Relaxed structures: Fm-3m Ni(110) on Pnma SrGd2O4(001)

4 cells of Ni(110) on 1 of SrGd2O4(001), with [001] along [010]; the film is strained by +2.5% and −0.5% in the plane and −1.1% along its normal. The learned potential PET-MAD placed the film on the substrate, for up to three pairs of terminations. DFT then relaxed up to 6 Å on each side of the interface, with the rest of the substrate held and the rest of the film rigid, and the same atoms of each slab alone.

The strained slab of Fm-3m Ni(110) alone (Ni40), relaxed in r2SCAN+rVV10:
40
Lattice="3.4505 0 0 0 10.0542 0 0 0 24" pbc="T T F"
Ni 2.174 2.258 6.599
Ni 2.174 4.772 6.599
Ni 2.174 7.285 6.599
Ni 2.174 9.799 6.599
Ni 0.45 1.001 7.711
Ni 0.45 3.515 7.711
Ni 0.45 6.028 7.711
Ni 0.45 8.542 7.711
Ni 2.172 2.258 8.941
Ni 2.172 4.771 8.941
Ni 2.172 7.285 8.941
Ni 2.172 9.799 8.941
Ni 0.448 1.001 10.17
Ni 0.448 3.515 10.17
Ni 0.448 6.028 10.17
Ni 0.448 8.542 10.17
Ni 2.176 2.258 11.386
Ni 2.176 4.771 11.386
Ni 2.176 7.285 11.386
Ni 2.176 9.799 11.386
Ni 0.452 1.001 12.607
Ni 0.452 3.515 12.607
Ni 0.452 6.028 12.607
Ni 0.452 8.542 12.607
Ni 2.178 2.258 13.82
Ni 2.178 4.771 13.82
Ni 2.178 7.285 13.82
Ni 2.178 9.799 13.82
Ni 0.452 1.001 15.033
Ni 0.452 3.515 15.033
Ni 0.452 6.028 15.033
Ni 0.452 8.542 15.033
Ni 2.178 2.258 16.247
Ni 2.178 4.771 16.247
Ni 2.178 7.285 16.247
Ni 2.178 9.799 16.247
Ni 0.452 1.001 17.46
Ni 0.452 3.515 17.46
Ni 0.452 6.028 17.46
Ni 0.452 8.542 17.46
